Relaxed surfaces of NaMg2GaTe4 (Pmn21)

Miller indices refer to the conventional cell with roughly a = 9.5 Å, b = 7.7 Å, c = 7.4 Å. A slab's termination, or an adsorbate's site, needn't be the most stable one. Unless it was free, the lattice is the bulk crystal's, which may come from another functional.

A (010) slab (4 Ga, 8 Mg, 4 Na and 16 Te atoms), relaxed in r2SCAN+rVV10:
32
Lattice="7.3982 0 0 0 9.4941 0 0 0 27.9088" pbc="T T F"
Te 4.05 0 7.181
Na 7.077 0 7.328
Te 4.718 4.747 7.835
Ga 7.154 4.747 8.464
Mg 3.815 2.183 8.771
Te 0.931 2.514 8.772
Te 0.931 6.98 8.772
Mg 3.815 7.311 8.771
Te 4.655 2.153 11.449
Mg 0.04 2.349 11.443
Mg 0.04 7.145 11.443
Te 4.655 7.341 11.449
Te 1.136 0 12.422
Ga 3.757 0 12.606
Na 3.768 4.747 12.672
Te 0.735 4.747 12.753
Na 0.069 0 15.237
Te 4.434 0 15.156
Ga 0.058 4.747 15.303
Te 4.835 4.747 15.487
Mg 3.739 2.398 16.466
Te 0.956 2.594 16.46
Te 0.956 6.9 16.46
Mg 3.739 7.096 16.466
Te 4.631 2.233 19.137
Mg 0.116 2.564 19.138
Mg 0.116 6.93 19.138
Te 4.631 7.261 19.137
Ga 3.455 0 19.444
Te 1.019 0 20.074
Na 3.378 4.747 20.581
Te 0.351 4.747 20.728

A (010) slab (4 Ga, 8 Mg, 4 Na and 16 Te atoms), relaxed in r2SCAN+rVV10:
32
Lattice="7.3982 0 0 0 9.4941 0 0 0 27.5705" pbc="T T F"
Te 4.444 2.158 7.197
Te 4.444 7.336 7.197
Mg 6.97 2.297 8.074
Mg 6.97 7.198 8.074
Te 1.059 0 8.297
Ga 3.756 0 8.434
Na 3.814 4.747 8.66
Te 0.719 4.747 8.814
Te 4.48 0 11.011
Na 0.161 0 11.235
Ga 0.05 4.747 11.37
Te 4.835 4.747 11.562
Mg 3.787 2.307 12.434
Mg 3.787 7.188 12.434
Te 0.997 2.602 12.5
Te 0.997 6.892 12.5
Te 4.696 2.145 15.071
Mg 0.088 2.441 15.137
Mg 0.088 7.054 15.137
Te 4.696 7.349 15.071
Te 1.136 0 16.009
Ga 3.749 0 16.2
Na 3.86 4.747 16.336
Te 0.781 4.747 16.559
Te 4.418 0 18.756
Na 0.115 0 18.91
Ga 0.057 4.747 19.137
Te 4.758 4.747 19.274
Mg 3.27 2.451 19.497
Mg 3.27 7.044 19.497
Te 0.745 2.589 20.373
Te 0.745 6.905 20.373

A (100) slab (4 Ga, 8 Mg, 4 Na and 16 Te atoms), relaxed in r2SCAN+rVV10 with the first 16 atoms held:
32
Lattice="7.3982 0 0 0 7.6866 0 0 0 31.6544" pbc="T T F"
Te 4.38 1.142 12.157
Na 0.034 1.221 12.157
Te 1.048 6.059 12.157
Ga 3.66 6.3 12.157
Te 4.585 5.157 14.311
Mg 3.67 2.532 14.491
Mg 7.369 5.155 14.57
Te 0.886 2.529 14.75
Ga 7.359 1.387 16.904
Te 4.747 1.628 16.904
Te 0.681 6.544 16.904
Na 3.733 6.465 16.904
Te 0.886 2.529 19.058
Mg 7.369 5.155 19.238
Mg 3.67 2.532 19.317
Te 4.585 5.157 19.497
Te 4.718 1.764 7.296
Te 0.492 6.427 7.316
Na 3.598 6.607 7.439
Ga 7.005 0.993 8.007
Te 0.93 2.557 9.545
Mg 7.338 5.173 9.735
Mg 3.743 2.483 9.783
Te 4.543 5.161 9.986
Te 4.408 1.167 21.637
Te 1.05 6.135 21.602
Ga 3.69 6.301 21.679
Na 0.095 1.296 21.815
Mg 3.196 2.862 23.506
Mg 7.186 4.604 23.527
Te 4.525 5.272 23.928
Te 0.797 2.375 24.557

A (110) slab (4 Ga, 8 Mg, 4 Na and 16 Te atoms), relaxed in r2SCAN+rVV10:
32
Lattice="7.3982 0 0 0 12.2156 0 0 0 25.6795" pbc="T T F"
Te 0.584 2.998 7.355
Na 3.62 2.629 7.479
Te 4.609 12.001 7.831
Mg 7.114 0.65 8.406
Te 0.825 6.985 8.808
Ga 0.078 4.537 9.371
Te 4.795 4.552 9.549
Mg 3.44 6.917 9.549
Te 1.114 11.097 9.989
Ga 3.729 11.384 10.156
Te 4.639 8.985 10.837
Mg 0.021 8.675 10.889
Te 0.941 3.626 11.684
Mg 3.731 3.374 11.845
Na 0.159 0.713 12.191
Te 4.467 0.7 12.198
Te 0.768 7.826 13.481
Na 3.858 7.813 13.488
Mg 0.032 5.152 13.834
Te 4.64 4.9 13.995
Te 0.94 11.757 14.842
Mg 3.72 12.067 14.791
Ga 0.03 9.358 15.523
Te 4.813 9.645 15.69
Mg 7.139 1.609 16.131
Te 1.096 3.974 16.131
Ga 3.777 3.989 16.308
Te 4.524 1.541 16.871
Mg 3.415 7.877 17.273
Te 0.91 8.741 17.849
Na 7.319 5.897 18.2
Te 4.283 5.528 18.325

A (230) slab (10 Ga, 20 Mg, 10 Na and 40 Te atoms), relaxed in r2SCAN+rVV10:
80
Lattice="7.3982 0 0 0 32.3663 0 0 0 26.1846" pbc="T T F"
Te 4.62 8.703 7.491
Te 0.592 11.945 7.486
Na 3.634 11.575 7.593
Te 4.763 0.986 7.696
Te 0.826 3.603 7.659
Mg 7.12 9.478 8.202
Ga 7.171 1.413 8.425
Mg 3.463 3.283 8.407
Te 4.139 29.05 9.29
Te 1.126 7.458 9.449
Te 4.631 20.947 9.447
Na 7.166 29.001 9.529
Te 0.864 15.648 9.557
Na 3.727 23.879 9.637
Te 0.661 24.172 9.643
Ga 3.743 7.693 9.674
Ga 0.103 13.147 9.725
Te 0.94 31.99 9.756
Te 4.635 5.197 9.942
Te 4.82 13.149 9.943
Mg 3.859 31.656 9.851
Mg 0.02 4.964 10.025
Mg 7.149 21.68 10.156
Mg 3.484 15.511 10.284
Te 1.136 19.563 11.298
Ga 3.736 19.886 11.594
Te 0.969 11.827 11.834
Mg 0.04 17.035 11.846
Mg 3.719 27.998 11.769
Te 4.486 8.841 11.944
Te 4.663 17.387 11.864
Ga 0.042 25.248 11.93
Na 0.197 8.866 11.96
Mg 3.759 11.554 11.985
Te 4.794 25.376 12.048
Te 0.913 27.695 12.049
Te 4.582 0.693 12.162
Mg 7.372 0.741 12.198
Te 0.739 3.493 12.3
Na 3.83 3.626 12.383
Na 0.13 20.912 13.802
Te 4.438 21.045 13.885
Te 0.883 23.845 14.023
Mg 3.673 23.797 13.987
Te 4.612 29.209 14.135
Te 1.095 31.528 14.136
Mg 0.06 12.984 14.199
Te 0.787 15.697 14.241
Na 3.896 15.672 14.225
Te 0.964 7.15 14.321
Mg 3.74 7.503 14.339
Ga 3.741 31.656 14.254
Te 4.668 12.711 14.351
Mg 0.02 28.906 14.416
Ga 0.037 4.652 14.591
Te 4.835 4.975 14.887
Mg 7.183 9.027 15.9
Mg 3.449 2.858 16.028
Te 1.121 11.389 16.241
Te 0.936 19.341 16.242
Mg 3.719 19.574 16.16
Mg 0.16 25.248 16.333
Te 4.639 24.914 16.428
Te 4.361 0.366 16.541
Na 0.028 0.659 16.547
Ga 3.802 11.391 16.46
Ga 0.044 16.845 16.51
Te 4.563 8.89 16.628
Te 0.932 3.591 16.738
Te 4.825 17.08 16.735
Na 3.467 27.903 16.656
Te 0.44 27.854 16.894
Mg 7.162 21.255 17.777
Ga 3.472 23.125 17.76
Mg 3.421 15.06 17.983
Te 4.525 20.935 18.526
Te 1.064 23.552 18.489
Na 7.334 12.963 18.592
Te 4.291 12.593 18.699
Te 0.921 15.835 18.694

A (120) slab (6 Ga, 12 Mg, 6 Na and 24 Te atoms), relaxed in r2SCAN+rVV10:
48
Lattice="7.3982 0 0 0 20.485 0 0 0 24.7175" pbc="T T F"
Te 4.782 1.885 7.539
Te 0.852 4.468 7.682
Te 4.637 9.696 8.062
Ga 7.208 2.217 8.26
Mg 3.497 4.141 8.412
Na 3.726 12.61 8.492
Te 0.655 12.909 8.494
Te 4.151 17.877 8.664
Mg 7.146 10.39 8.838
Na 7.18 17.804 8.886
Te 0.967 0.274 9.37
Mg 3.88 20.419 9.472
Te 1.138 8.165 9.752
Mg 0.027 5.633 10.146
Te 4.644 5.905 10.138
Ga 3.741 8.436 10.097
Ga 0.052 13.768 10.875
Te 4.804 13.884 11.034
Mg 3.733 16.535 11.002
Te 0.926 16.189 11.234
Mg 0.004 1.108 11.918
Te 4.61 1.059 11.926
Te 0.743 3.865 12.224
Na 3.844 3.968 12.319
Na 0.144 9.233 12.398
Te 4.442 9.336 12.493
Te 0.911 12.142 12.791
Mg 3.704 12.092 12.799
Te 4.625 17.496 13.483
Mg 0.034 17.15 13.716
Te 1.105 19.802 13.684
Ga 3.752 19.918 13.843
Ga 0.042 4.764 14.621
Te 0.945 7.295 14.58
Mg 3.726 7.568 14.572
Te 4.837 5.036 14.965
Mg 0.181 13.266 15.245
Te 4.666 12.927 15.348
Na 3.481 15.881 15.831
Mg 3.447 2.811 15.88
Te 0.452 15.809 16.053
Te 4.354 0.292 16.224
Na 0.027 0.59 16.226
Mg 7.196 9.06 16.306
Ga 3.509 10.984 16.457
Te 0.938 3.505 16.656
Te 4.551 8.733 17.035
Te 1.083 11.316 17.179

A (210) slab (6 Ga, 12 Mg, 6 Na and 24 Te atoms), relaxed in r2SCAN+rVV10:
48
Lattice="7.3982 0 0 0 18.0686 0 0 0 24.6526" pbc="T T F"
Te 0.976 15.181 6.929
Te 1 10.107 7.327
Te 0.599 1.515 7.527
Na 3.639 1.175 7.602
Te 0.725 5.756 7.619
Mg 3.179 14.86 8.328
Mg 3.298 5.828 8.449
Ga 3.223 10.293 8.399
Na 0.111 12.785 8.548
Mg 0.23 17.102 8.712
Ga 0.043 3.578 8.946
Te 4.623 8.201 8.902
Mg 0.077 8.094 9.006
Te 4.753 3.623 9.099
Te 4.453 12.449 9.059
Te 4.813 16.884 9.243
Te 1.204 16.628 11.347
Te 0.947 3.62 11.426
Te 0.949 12.298 11.602
Mg 3.713 3.315 11.658
Te 0.802 8.077 11.711
Ga 3.799 16.845 11.651
Mg 3.739 12.497 11.806
Na 3.878 8.019 11.929
Na 0.179 1.016 12.724
Mg 0.04 14.606 12.846
Te 4.501 0.957 12.942
Mg 0.014 5.719 12.994
Ga 0.1 10.257 13.002
Te 4.649 14.805 13.05
Te 4.646 5.415 13.227
Te 4.903 10.474 13.305
Te 1.114 10.219 15.41
Mg 3.776 0.94 15.646
Te 1.054 5.412 15.553
Te 0.754 14.654 15.593
Ga 3.742 5.456 15.707
Te 0.924 0.833 15.75
Mg 3.929 10.001 15.94
Na 3.81 14.318 16.105
Mg 6.997 3.207 16.203
Mg 6.879 12.243 16.325
Ga 6.922 16.81 16.253
Te 4.424 3.279 17.033
Te 4.298 7.519 17.126
Na 7.338 7.859 17.051
Te 4.699 16.996 17.325
Te 4.675 11.922 17.724
